Relaxed point defects in AlSiSnLiN4 (I-4)

Each is one defect in a periodic cell, named by the atoms that it adds and removes. Nearby atoms may have rearranged, and its site needn't be the most stable one. Unless it was free, the lattice is the bulk crystal's, which may come from another functional.

N in place of one Al atom (Al9Li10N41Si10Sn10, charge -3, atomic moments summing to 0.7 μB), loosely relaxed in r2SCAN:
80
Lattice="-4.6123 0 8.3948 -9.2245 4.6123 0 -6.9184 -6.9184 -4.1974" pbc="T T T"
N -10.58 -3.551 -3.126
N -8.08 -5.625 -2.686
Li -13.895 -2.295 -2.171
Si -11.523 -4.603 -2.115
Li -9.212 -2.343 -2.076
Si -11.57 -0.025 -2.07
Si -6.955 -4.592 -2.025
N -12.617 -3.638 -1.144
N -15.027 -0.901 -1.085
N -10.442 -0.947 -1.099
N -5.822 -0.937 -1.069
N -12.661 0.843 -1.07
N -8.006 0.907 -1.075
N -10.494 -5.512 -1.048
N -7.955 -3.577 -0.994
Sn -16.129 -2.341 -0.15
Sn -11.476 2.365 -0.079
Al -9.191 -4.617 -0.017
Sn -11.538 -2.314 -0.002
Al -13.837 -0.022 0.037
Al -9.247 -0.006 0.029
Al -4.584 -0.02 0.032
Sn -6.954 2.34 0.032
Sn -6.885 -2.268 0.1
N -14.78 -3.388 1.047
N -17.423 -1.258 0.986
N -10.143 -3.372 1.076
N -12.908 -1.25 1.128
N -10.199 1.129 1.148
N -5.529 1.217 1.089
N -5.534 -3.414 1.159
N -8.294 -1.195 1.156
N -3.717 -1.235 1.164
N -8.213 3.293 1.239
Si -18.364 -2.286 2.036
Li -11.581 -4.666 2.102
Si -13.855 -2.347 2.098
Si -9.232 -2.318 2.115
Si -4.6 -2.321 2.144
Li -2.324 -0.071 2.142
Li -16.156 -0.044 2.089
Li -11.56 -0.007 2.101
Li -6.916 0.019 2.143
Si -9.232 2.24 2.069
N -10.116 -5.801 2.843
N -17.349 -3.258 3.081
N -12.779 -3.267 3.11
N -8.147 -3.229 3.126
N -14.925 -1.398 3.107
N -10.342 -1.417 3.12
N -8.183 1.307 3.122
N -10.319 3.144 3.101
N -5.696 -1.401 3.15
N -12.769 1.339 3.157
N -12.023 -6.423 3.324
Al -6.967 2.349 4.081
Sn -9.254 -4.652 4.203
Al -16.137 -2.347 4.197
Al -11.56 -2.346 4.203
Al -6.929 -2.323 4.214
Sn -13.864 -0.028 4.234
Sn -9.262 -0.034 4.192
Sn -4.618 0.015 4.217
Al -11.527 2.277 4.21
Sn -13.721 -4.728 4.261
N -6.083 1.146 5.126
N -10.636 -3.557 5.29
N -17.061 -1.106 5.271
N -12.464 -1.106 5.31
N -7.863 -1.101 5.297
N -15.237 1.076 5.325
N -10.612 1.053 5.319
N -12.419 3.538 5.263
Si -6.968 0.091 6.179
Li -9.206 -2.351 6.343
Si -11.536 -0.02 6.329
Li -9.206 2.3 6.305
Li -13.803 2.341 6.354
N -5.475 -0.541 6.949
N -7.983 0.908 7.308

N in place of one Al atom (Al9Li10N41Si10Sn10, charge -5, atomic moments summing to 0.7 μB), loosely relaxed in r2SCAN:
80
Lattice="-4.6123 0 8.3948 -9.2245 4.6123 0 -6.9184 -6.9184 -4.1974" pbc="T T T"
N -10.615 -3.524 -3.141
N -7.724 -6.084 -2.213
Si -11.525 -4.616 -2.163
Li -9.218 -2.382 -2.151
Li -13.812 -2.189 -2.083
Si -11.516 0.053 -2.096
Si -6.8 -4.616 -2.013
N -8.03 0.853 -1.176
N -10.501 -5.531 -1.066
N -12.622 -3.663 -1.15
N -7.952 -3.658 -1.089
N -5.843 -0.999 -1.104
N -10.436 -0.928 -1.116
N -12.471 1.058 -1.053
N -14.814 -0.719 -1.024
Sn -16.14 -2.25 -0.281
Al -13.863 -4.568 -0.067
Al -9.201 -4.639 -0.05
Sn -11.539 -2.304 -0.031
Sn -6.904 -2.316 0.044
Al -9.216 0.023 -0.03
Al -4.619 0.016 -0.048
Al -13.674 0.154 0.038
Sn -7.018 2.44 0.02
Sn -11.309 2.61 0.005
N -14.77 -3.303 0.945
N -10.117 -3.364 1.016
N -17.442 -1.229 0.975
N -5.511 -3.352 1.148
N -12.848 -1.152 1.082
N -8.284 -1.192 1.092
N -3.686 -1.198 1.086
N -5.517 1.206 1.053
N -10.112 1.261 1.06
N -9.744 4.373 1.087
N -8.57 3.709 1.571
Si -18.377 -2.264 2.037
Si -13.843 -2.282 2
Li -16.13 -0.043 2.026
Li -11.581 -4.676 2.115
Si -9.22 -2.303 2.062
Si -4.579 -2.265 2.121
Li -11.515 0.048 2.054
Li -6.885 0.05 2.073
Si -9.311 2.278 2.212
Li -2.399 -0.155 2.27
N -10.211 -5.875 2.893
N -12.754 -3.186 2.939
N -17.287 -3.215 2.998
N -14.931 -1.376 3.035
N -10.34 -1.385 3.031
N -8.126 -3.219 3.054
N -5.667 -1.348 3.122
N -8.134 1.345 3.073
N -12.77 1.354 3.124
N -10.389 3.011 3.302
Sn -9.228 -4.673 4.111
Al -11.571 -2.371 4.093
Sn -9.282 0 4.143
Sn -13.674 -4.768 4.202
Al -16.126 -2.333 4.159
Al -6.911 -2.302 4.173
Sn -13.848 -0.06 4.164
Sn -4.628 0.024 4.292
Al -11.599 2.225 4.316
N -10.636 -3.59 5.197
N -12.46 -1.163 5.235
N -7.938 -1.097 5.154
N -15.195 1.055 5.22
N -6.073 1.123 5.214
N -17.038 -1.048 5.268
N -10.637 0.991 5.317
N -12.453 3.533 5.3
Si -6.989 -0.023 6.186
Li -9.213 2.341 6.234
Li -9.176 -2.325 6.276
Si -11.558 -0.086 6.294
Li -13.803 2.301 6.259
N -5.878 -1.069 6.859
N -8.095 0.88 7.162

N in place of one Si atom (Al10Li10N41Si9Sn10, charge +3), loosely relaxed in r2SCAN:
80
Lattice="-4.6123 0 8.3948 -9.2245 4.6123 0 -6.9184 -6.9184 -4.1974" pbc="T T T"
Al -16.034 -2.304 -4.109
N -10.634 -3.496 -3.052
N -7.622 -5.461 -2.919
Si -11.564 -4.628 -2.094
Li -13.851 -2.332 -2.123
Li -9.318 -2.261 -2.105
Si -11.57 0.012 -2.087
N -7.163 -4.898 -1.788
N -7.888 -3.889 -1.208
N -15.293 -0.839 -1.177
N -10.451 -5.579 -1.136
N -12.633 -3.699 -1.087
N -10.492 -0.932 -1.095
N -5.841 -0.943 -1.121
N -12.665 0.944 -1.107
N -8.02 0.926 -1.092
Al -9.285 -4.704 0.004
Sn -11.548 -2.323 -0.017
Sn -6.862 -2.323 -0.014
Al -13.877 0.04 -0.021
Al -9.248 -0.015 -0.025
Al -4.622 -0.01 0.012
Sn -11.534 2.304 0
Sn -6.932 2.281 0.008
Sn -16.236 -2.424 0.051
N -10.123 -3.412 1.049
N -8.307 -1.265 1.036
N -12.974 -1.242 1.048
N -14.798 -3.411 1.076
N -5.551 -3.41 1.089
N -17.536 -1.244 1.091
N -3.705 -1.249 1.083
N -10.18 1.171 1.111
N -5.555 1.211 1.092
N -8.281 3.356 1.155
Si -9.087 -2.434 2.047
Li -16.088 -0.059 2.034
Li -11.68 0.1 2.008
Li -11.535 -4.61 2.119
Si -18.48 -2.326 2.121
Si -13.902 -2.308 2.084
Si -4.631 -2.312 2.099
Li -6.925 -0.013 2.083
Si -9.238 2.254 2.111
Li -2.451 -0.141 2.161
N -7.932 -3.311 2.961
N -10.307 -5.956 3.136
N -12.816 -3.267 3.083
N -17.389 -3.246 3.113
N -14.957 -1.39 3.11
N -5.702 -1.366 3.089
N -8.155 1.334 3.119
N -12.794 1.354 3.108
N -10.359 3.205 3.072
N -10.073 -1.735 3.405
Sn -9.125 -4.556 4.086
Al -16.189 -2.3 4.212
Al -6.893 -2.296 4.194
Al -11.77 -2.247 4.176
Sn -13.927 0.029 4.208
Sn -4.637 -0.013 4.205
Al -11.574 2.269 4.208
Al -6.918 2.277 4.195
Sn -13.89 -4.559 4.268
Sn -9.156 -0.014 4.299
N -10.122 -2.801 4.622
N -17.128 -1.066 5.307
N -12.561 -1.068 5.316
N -10.617 1.046 5.281
N -15.243 1.111 5.338
N -5.956 1.113 5.321
N -12.481 3.52 5.301
N -7.755 -1.064 5.356
Li -9.139 -2.215 6.267
Si -11.565 -0.008 6.299
Li -13.843 2.323 6.337
Li -9.251 2.285 6.338
Si -6.851 0.036 6.357
N -5.802 -0.847 7.439
N -7.965 0.947 7.366

N in place of one Si atom (Al10Li10N41Si9Sn10, charge -1), loosely relaxed in r2SCAN:
80
Lattice="-4.6123 0 8.3948 -9.2245 4.6123 0 -6.9184 -6.9184 -4.1974" pbc="T T T"
Al -16.104 -2.265 -4.095
N -10.608 -3.51 -3.078
N -7.784 -5.644 -2.954
Si -11.54 -4.617 -2.092
Li -13.884 -2.292 -2.104
Li -9.217 -2.323 -2.119
Si -11.541 0.005 -2.104
N -7.438 -5.198 -1.591
N -10.482 -5.578 -1.095
N -8.012 -3.935 -1.144
N -12.632 -3.686 -1.102
N -15.273 -0.923 -1.137
N -10.452 -0.936 -1.116
N -5.79 -0.868 -1.116
N -12.606 0.941 -1.094
N -7.996 0.944 -1.112
Sn -6.869 -2.412 -0.249
Al -13.924 0.025 -0.101
Al -9.26 -4.703 0.028
Sn -16.203 -2.356 0.048
Sn -11.541 -2.309 -0.017
Al -9.204 -0.029 -0.035
Al -4.581 0.023 0.013
Sn -11.52 2.312 0.005
Sn -6.925 2.294 0.02
N -8.243 -1.316 0.938
N -5.562 -3.382 1.031
N -13 -1.235 0.989
N -14.784 -3.434 1.116
N -10.159 -3.41 1.058
N -3.681 -1.226 1.097
N -10.129 1.212 1.066
N -5.542 1.219 1.1
N -8.282 3.377 1.134
N -17.545 -1.253 1.154
Si -9.179 -2.323 2.03
Li -6.912 -0.07 2.028
Li -11.554 0.008 2.029
Li -11.515 -4.6 2.125
Si -13.86 -2.307 2.082
Si -4.641 -2.316 2.063
Li -16.181 0.017 2.089
Li -2.3 -0.001 2.136
Si -9.22 2.279 2.107
Si -18.479 -2.31 2.155
N -10.286 -1.318 2.963
N -17.379 -3.253 3.129
N -12.734 -3.178 3.091
N -8.127 -3.23 3.073
N -14.94 -1.377 3.098
N -5.71 -1.39 3.088
N -8.128 1.345 3.093
N -12.78 1.366 3.077
N -10.325 3.198 3.096
N -10.312 -5.979 3.162
Al -16.171 -2.29 4.212
Al -11.459 -2.263 4.172
Al -6.935 -2.309 4.189
Sn -13.852 -0.002 4.197
Sn -9.217 -0.035 4.185
Sn -4.638 -0.027 4.202
Al -11.553 2.29 4.188
Al -6.921 2.291 4.197
Sn -13.739 -4.536 4.301
Sn -9.312 -4.514 4.298
N -10.464 -3.255 5.293
N -17.099 -1.065 5.3
N -12.453 -1.058 5.283
N -7.796 -1.041 5.313
N -15.215 1.097 5.299
N -10.581 1.094 5.269
N -5.962 1.107 5.307
N -12.473 3.519 5.306
Li -9.162 -2.242 6.284
Si -11.509 0.024 6.281
Si -6.883 0.047 6.34
Li -13.84 2.322 6.323
Li -9.201 2.293 6.343
N -5.81 -0.874 7.372
N -7.928 0.984 7.38

N in place of one Si atom (Al10Li10N41Si9Sn10, charge -3), loosely relaxed in r2SCAN:
80
Lattice="-4.6123 0 8.3948 -9.2245 4.6123 0 -6.9184 -6.9184 -4.1974" pbc="T T T"
N -7.976 -5.965 -3.087
N -10.649 -3.573 -3.12
Si -11.566 -4.631 -2.094
Li -9.303 -2.309 -2.122
Li -13.857 -2.249 -2.121
Si -11.488 0.01 -2.081
N -5.892 -3.847 -1.828
N -14.665 -0.413 -1.482
N -10.531 -5.572 -1.064
N -12.643 -3.675 -1.102
N -10.443 -0.945 -1.079
N -5.867 -0.931 -1.094
N -8.025 0.913 -1.093
N -8.38 -3.543 -1.041
N -12.468 0.994 -1.041
Sn -16.176 -2.105 -0.308
Sn -6.976 -2.472 -0.173
Al -13.876 -4.59 0.016
Al -9.307 -4.612 0.036
Sn -11.512 -2.342 0.009
Al -9.205 -0.054 0.027
Al -4.635 -0.009 -0.014
Al -13.714 0.094 0.049
Sn -6.935 2.284 0.005
Al -9.258 4.588 0.017
Sn -11.454 2.378 0.059
N -14.807 -3.392 1.072
N -5.562 -3.407 1.093
N -8.292 -1.257 1.123
N -17.587 -1.243 1.082
N -12.917 -1.248 1.087
N -3.721 -1.237 1.09
N -10.133 1.186 1.105
N -5.578 1.192 1.103
N -8.298 3.353 1.105
N -10.262 -3.431 1.226
Li -16.177 -0.048 2.032
Si -13.883 -2.36 2.077
Si -18.455 -2.34 2.07
Si -9.234 -2.328 2.112
Si -4.652 -2.32 2.084
Li -6.939 -0.061 2.081
Li -11.518 -0.02 2.099
Li -2.359 -0.031 2.137
Si -9.234 2.279 2.128
Li -11.597 -4.637 2.173
N -10.32 -6.052 3.105
N -17.387 -3.259 3.107
N -8.147 -3.275 3.105
N -14.945 -1.393 3.082
N -10.322 -1.388 3.129
N -5.717 -1.401 3.112
N -8.136 1.347 3.114
N -12.776 1.355 3.079
N -10.361 3.152 3.087
N -12.804 -3.249 3.15
Sn -9.215 -4.697 4.182
Al -16.135 -2.347 4.181
Al -11.575 -2.314 4.212
Al -6.937 -2.334 4.194
Sn -13.857 -0.026 4.158
Sn -9.236 -0.011 4.212
Sn -4.654 -0.026 4.226
Al -11.544 2.283 4.186
Sn -13.751 -4.688 4.365
N -10.513 -3.487 5.225
N -17.003 -1.086 5.282
N -12.487 -1.074 5.283
N -7.845 -1.091 5.283
N -15.191 1.075 5.275
N -10.627 1.071 5.296
N -6.015 1.087 5.298
N -12.487 3.481 5.287
Si -11.548 -0.012 6.302
Si -6.935 0.004 6.311
Li -13.841 2.271 6.28
Li -9.207 2.348 6.267
Li -9.159 -2.264 6.376
N -5.801 -0.973 7.215
N -8.02 0.917 7.304

N in place of one Si atom (Al10Li10N41Si9Sn10, charge +2, atomic moments summing to 0.7 μB), loosely relaxed in r2SCAN:
80
Lattice="-4.6123 0 8.3948 -9.2245 4.6123 0 -6.9184 -6.9184 -4.1974" pbc="T T T"
Al -16.062 -2.274 -4.081
N -10.631 -3.507 -3.057
N -7.693 -5.53 -2.915
Si -11.563 -4.63 -2.091
Li -13.862 -2.315 -2.113
Li -9.295 -2.289 -2.092
Si -11.563 0.011 -2.086
N -7.102 -4.817 -1.849
N -7.925 -3.872 -1.177
N -15.277 -0.851 -1.164
N -10.463 -5.578 -1.122
N -12.638 -3.697 -1.088
N -10.487 -0.937 -1.092
N -5.84 -0.938 -1.122
N -12.654 0.946 -1.105
N -8.02 0.924 -1.088
Sn -6.883 -2.348 -0.055
Al -9.258 -4.701 -0.009
Sn -16.221 -2.381 0.009
Sn -11.548 -2.329 -0.011
Al -13.894 0.028 -0.049
Al -9.246 -0.02 -0.019
Al -4.622 -0.007 0.011
Sn -11.532 2.31 0.004
Sn -6.94 2.285 0.019
N -8.302 -1.268 1.038
N -12.981 -1.245 1.043
N -14.812 -3.413 1.077
N -10.124 -3.419 1.057
N -5.547 -3.401 1.072
N -17.547 -1.258 1.099
N -3.698 -1.238 1.09
N -10.181 1.168 1.114
N -5.56 1.209 1.095
N -8.292 3.359 1.159
Si -9.083 -2.437 2.045
Li -16.093 -0.061 2.02
Li -11.697 0.104 1.993
Li -11.53 -4.615 2.122
Si -18.479 -2.332 2.123
Si -13.91 -2.318 2.081
Si -4.636 -2.308 2.09
Li -2.39 -0.086 2.136
Li -6.924 -0.026 2.08
Si -9.245 2.255 2.118
N -7.934 -3.316 2.967
N -10.307 -5.969 3.143
N -17.393 -3.253 3.124
N -12.821 -3.261 3.085
N -14.961 -1.39 3.108
N -5.702 -1.367 3.091
N -8.153 1.33 3.117
N -12.797 1.357 3.103
N -10.359 3.191 3.085
N -10.069 -1.734 3.405
Sn -9.133 -4.565 4.09
Al -16.183 -2.31 4.213
Al -11.77 -2.25 4.177
Al -6.892 -2.299 4.194
Sn -13.925 0.027 4.2
Sn -4.633 -0.013 4.207
Al -11.573 2.275 4.207
Al -6.926 2.283 4.203
Sn -13.851 -4.584 4.298
Sn -9.158 -0.012 4.3
N -10.121 -2.799 4.62
N -17.117 -1.066 5.305
N -12.558 -1.062 5.311
N -10.618 1.048 5.281
N -15.237 1.11 5.337
N -5.961 1.11 5.321
N -12.489 3.51 5.309
N -7.756 -1.065 5.356
Li -9.136 -2.215 6.269
Si -11.563 -0.006 6.3
Li -13.843 2.327 6.345
Li -9.241 2.302 6.338
Si -6.856 0.039 6.362
N -5.801 -0.849 7.436
N -7.965 0.951 7.369

N in place of one Si atom (Al10Li10N41Si9Sn10, charge -2, atomic moments summing to 0.7 μB), loosely relaxed in r2SCAN:
80
Lattice="-4.6123 0 8.3948 -9.2245 4.6123 0 -6.9184 -6.9184 -4.1974" pbc="T T T"
N -7.975 -5.983 -3.078
N -10.638 -3.567 -3.12
Si -11.558 -4.627 -2.1
Li -13.796 -2.282 -2.147
Li -9.298 -2.293 -2.123
Si -11.496 0.004 -2.089
N -6.007 -3.989 -1.727
N -14.826 -0.628 -1.312
N -10.523 -5.568 -1.069
N -12.629 -3.669 -1.107
N -10.445 -0.934 -1.08
N -5.863 -0.946 -1.099
N -8.017 0.917 -1.095
N -12.517 0.973 -1.069
N -8.354 -3.529 -1.047
Sn -16.203 -2.083 -0.327
Sn -6.976 -2.45 -0.128
Al -13.875 -4.572 -0.014
Al -9.312 -4.591 0.017
Sn -11.509 -2.329 0.01
Al -9.207 -0.044 0.026
Al -4.633 -0.007 -0.023
Sn -6.917 2.293 -0.017
Sn -11.476 2.364 0.024
Al -9.25 4.588 0.002
Al -13.729 0.086 0.053
N -14.819 -3.266 0.952
N -17.54 -1.221 1.04
N -5.561 -3.406 1.113
N -12.883 -1.221 1.107
N -8.306 -1.248 1.139
N -3.717 -1.238 1.08
N -10.143 1.202 1.099
N -5.571 1.199 1.094
N -8.28 3.365 1.098
N -10.253 -3.428 1.213
Si -18.43 -2.327 2.052
Si -13.868 -2.318 2.07
Si -9.24 -2.333 2.124
Si -4.644 -2.313 2.09
Li -6.936 -0.051 2.083
Li -16.16 -0.023 2.06
Li -11.509 -0.025 2.12
Li -2.388 -0.04 2.114
Si -9.22 2.284 2.105
Li -11.596 -4.633 2.154
N -10.303 -6.04 3.08
N -12.814 -3.258 3.14
N -8.154 -3.28 3.12
N -17.364 -3.244 3.085
N -14.936 -1.379 3.084
N -5.714 -1.395 3.117
N -12.757 1.373 3.085
N -8.146 1.353 3.11
N -10.323 3.199 3.079
N -10.326 -1.427 3.17
Sn -9.211 -4.701 4.191
Al -16.122 -2.341 4.181
Al -6.934 -2.332 4.2
Sn -13.837 -0.017 4.166
Sn -9.236 -0.019 4.213
Sn -4.662 -0.01 4.224
Al -11.527 2.3 4.182
Al -11.572 -2.364 4.257
Sn -13.757 -4.698 4.368
N -10.531 -3.602 5.332
N -17.016 -1.1 5.288
N -12.479 -1.086 5.289
N -7.852 -1.095 5.291
N -15.192 1.07 5.276
N -10.62 1.078 5.291
N -6.032 1.109 5.291
N -12.467 3.511 5.268
Li -9.2 2.365 6.24
Si -11.542 -0.014 6.299
Si -6.942 0.012 6.303
Li -13.83 2.279 6.269
Li -9.185 -2.297 6.364
N -5.806 -0.965 7.209
N -8.023 0.938 7.293

N in place of one Si atom (Al10Li10N41Si9Sn10, charge -4, atomic moments summing to 0.7 μB), loosely relaxed in r2SCAN:
80
Lattice="-4.6123 0 8.3948 -9.2245 4.6123 0 -6.9184 -6.9184 -4.1974" pbc="T T T"
N -8.007 -5.977 -3.1
N -10.657 -3.584 -3.128
Si -11.568 -4.635 -2.089
Li -9.319 -2.299 -2.13
Li -13.873 -2.212 -2.104
Si -11.49 0.012 -2.086
N -5.875 -3.767 -1.836
N -14.661 -0.372 -1.544
N -10.538 -5.581 -1.06
N -12.644 -3.682 -1.095
N -10.441 -0.94 -1.088
N -5.87 -0.92 -1.091
N -8.028 0.918 -1.095
N -8.451 -3.523 -1.033
N -12.449 1.002 -1.041
Sn -16.14 -2.112 -0.276
Sn -6.968 -2.513 -0.227
Al -13.865 -4.603 0.034
Sn -11.511 -2.336 0.009
Al -9.202 -0.062 0.023
Al -4.635 -0.016 -0.01
Al -13.728 0.073 -0.004
Sn -6.943 2.284 0.013
Al -9.263 4.593 0.032
Al -9.326 -4.609 0.05
Sn -11.445 2.381 0.063
N -14.775 -3.465 1.144
N -5.556 -3.419 1.073
N -12.925 -1.251 1.086
N -8.281 -1.258 1.105
N -17.619 -1.239 1.1
N -3.721 -1.241 1.095
N -10.121 1.183 1.099
N -5.579 1.191 1.104
N -8.302 3.351 1.113
N -10.278 -3.428 1.24
Li -16.179 -0.054 2.019
Si -13.872 -2.378 2.086
Si -18.47 -2.33 2.09
Si -9.226 -2.321 2.094
Si -4.658 -2.335 2.069
Li -6.941 -0.071 2.074
Li -11.525 -0.018 2.084
Li -2.357 -0.039 2.146
Si -9.24 2.275 2.137
Li -11.591 -4.635 2.195
N -10.32 -6.046 3.139
N -17.397 -3.266 3.109
N -8.144 -3.274 3.084
N -14.945 -1.406 3.075
N -10.315 -1.362 3.101
N -5.717 -1.41 3.103
N -8.132 1.349 3.121
N -12.784 1.351 3.078
N -10.374 3.129 3.094
N -12.783 -3.236 3.17
Sn -13.867 -0.032 4.147
Sn -9.215 -4.678 4.227
Al -16.136 -2.355 4.173
Al -11.557 -2.281 4.203
Al -6.944 -2.34 4.18
Sn -9.232 -0.014 4.215
Sn -4.654 -0.043 4.225
Al -11.552 2.276 4.187
Sn -13.751 -4.683 4.356
N -10.482 -3.398 5.208
N -16.979 -1.1 5.276
N -12.489 -1.061 5.283
N -7.832 -1.089 5.276
N -15.193 1.077 5.265
N -10.626 1.072 5.295
N -5.995 1.074 5.308
N -12.489 3.477 5.298
Si -11.546 -0.007 6.305
Si -6.927 -0.003 6.317
Li -13.844 2.267 6.28
Li -9.212 2.326 6.29
Li -9.146 -2.263 6.373
N -5.789 -0.976 7.218
N -8.021 0.899 7.306

N in place of one Sn atom (Al10Li10N41Si10Sn9, charge +1), loosely relaxed in r2SCAN:
80
Lattice="-4.6123 0 8.3948 -9.2245 4.6123 0 -6.9184 -6.9184 -4.1974" pbc="T T T"
N -7.844 -5.692 -3.177
N -10.595 -3.537 -3.053
Si -11.527 -4.629 -2.057
Si -6.883 -4.636 -2.135
Li -9.225 -2.307 -2.055
Si -11.527 0.012 -2.059
Li -13.879 -2.268 -2.022
N -14.984 -0.87 -1.222
N -10.443 -5.586 -1.066
N -12.619 -3.687 -1.055
N -7.975 -3.718 -1.098
N -5.846 -0.94 -1.089
N -8.015 0.916 -1.065
N -12.6 0.977 -1.086
N -10.461 -0.897 -1.005
Al -9.135 -4.722 -0.068
Al -13.879 0.012 -0.074
Sn -11.515 -2.334 0.045
Sn -6.921 -2.322 0.005
Al -4.624 -0.008 0.016
Sn -11.524 2.353 -0.005
Al -9.236 0.036 0.087
Sn -6.927 2.266 0.062
N -16.348 -2.654 0.234
N -15.194 -3.154 0.856
N -17.2 -1.676 0.878
N -12.987 -1.239 1.038
N -10.082 -3.485 1.07
N -5.522 -3.374 1.095
N -8.29 -1.229 1.118
N -3.647 -1.186 1.13
N -5.541 1.2 1.143
N -8.276 3.448 1.101
N -10.162 1.356 1.215
Si -14.013 -2.189 2.035
Li -16.093 -0.052 2.016
Li -11.525 -4.625 2.066
Si -18.363 -2.455 2.099
Si -9.205 -2.358 2.082
Si -4.598 -2.291 2.1
Li -11.572 0.026 2.066
Li -6.909 -0.032 2.129
Li -2.24 0.057 2.149
Si -9.144 2.414 2.176
N -12.931 -3.235 2.942
N -10.183 -6.005 3.003
N -10.349 -1.409 3.016
N -8.12 -3.281 3.084
N -5.686 -1.386 3.125
N -15.005 -1.327 3.13
N -12.725 1.397 3.101
N -8.155 1.367 3.118
N -17.327 -3.322 3.163
N -10.074 3.459 3.438
Al -11.494 -6.895 4.132
Al -11.619 -2.318 4.084
Sn -13.872 -4.617 4.182
Sn -9.208 -4.624 4.226
Al -6.92 -2.328 4.195
Sn -9.267 -0.052 4.153
Sn -13.852 0.024 4.201
Sn -4.645 -0.001 4.237
Al -6.974 2.327 4.16
Al -16.154 -2.316 4.261
Al -11.548 2.294 4.252
N -10.671 -3.517 5.167
N -17.061 -1.086 5.338
N -12.486 -1.101 5.261
N -7.871 -1.086 5.261
N -10.617 1.048 5.279
N -15.209 1.088 5.316
N -6.048 1.132 5.292
N -12.482 3.492 5.312
Li -9.262 -2.312 6.267
Si -11.557 -0.032 6.302
Si -6.96 0.011 6.276
Li -9.332 2.219 6.319
Li -13.854 2.287 6.316
N -5.836 -0.898 7.26
N -8.051 0.939 7.276

N in place of one Sn atom (Al10Li10N41Si10Sn9, charge +3), loosely relaxed in r2SCAN:
80
Lattice="-4.6123 0 8.3948 -9.2245 4.6123 0 -6.9184 -6.9184 -4.1974" pbc="T T T"
N -7.833 -5.677 -3.192
N -10.59 -3.537 -3.038
Si -6.898 -4.586 -2.218
Si -11.528 -4.634 -2.048
Li -13.906 -2.341 -1.994
Li -9.231 -2.279 -2.043
Si -11.525 0.04 -2.022
N -14.84 -0.73 -1.359
N -10.447 -5.592 -1.064
N -7.907 -3.777 -1.056
N -12.622 -3.68 -1.057
N -5.841 -0.936 -1.092
N -8.025 0.915 -1.07
N -12.574 1.02 -1.066
N -10.475 -0.9 -0.999
Al -9.156 -4.733 -0.071
Sn -6.903 -2.295 0.019
Al -4.621 -0.01 0.025
Al -13.806 0.083 -0.031
Sn -11.503 2.385 0.026
Sn -11.521 -2.337 0.055
Al -9.242 0.039 0.084
Sn -6.943 2.251 0.074
N -16.408 -2.768 0.295
N -15.188 -3.119 0.789
N -17.181 -1.74 0.876
N -13.007 -1.239 1.035
N -10.072 -3.484 1.054
N -5.526 -3.37 1.101
N -8.291 -1.225 1.104
N -3.646 -1.18 1.148
N -5.541 1.204 1.148
N -8.291 3.449 1.116
N -10.163 1.346 1.222
Si -14.023 -2.179 2.046
Li -16.075 -0.035 2.03
Li -11.537 -4.63 2.051
Si -18.379 -2.477 2.116
Si -9.201 -2.351 2.06
Si -4.596 -2.287 2.112
Li -11.568 0.037 2.071
Li -6.911 -0.038 2.133
Li -2.259 0.063 2.146
Si -9.139 2.385 2.177
N -12.938 -3.227 2.94
N -10.189 -6.003 2.992
N -10.343 -1.416 3.008
N -8.108 -3.27 3.056
N -5.686 -1.386 3.127
N -15.027 -1.335 3.145
N -12.737 1.378 3.101
N -8.152 1.353 3.122
N -17.338 -3.328 3.184
N -10.079 3.436 3.455
Al -11.493 -6.901 4.124
Sn -9.21 -4.599 4.148
Al -11.634 -2.291 4.063
Al -6.956 2.296 4.148
Sn -13.888 -4.615 4.165
Al -6.924 -2.316 4.188
Sn -9.267 -0.056 4.16
Sn -13.852 0.012 4.206
Sn -4.646 -0.009 4.241
Al -16.167 -2.332 4.278
Al -11.579 2.267 4.259
N -10.643 -3.497 5.138
N -12.491 -1.113 5.269
N -7.872 -1.09 5.26
N -17.099 -1.032 5.35
N -10.622 1.041 5.275
N -15.233 1.066 5.294
N -6.043 1.125 5.293
N -12.486 3.484 5.315
Li -9.238 -2.289 6.275
Si -11.56 -0.032 6.303
Si -6.959 0.005 6.273
Li -13.854 2.289 6.321
Li -9.366 2.168 6.361
N -5.83 -0.901 7.256
N -8.051 0.932 7.278
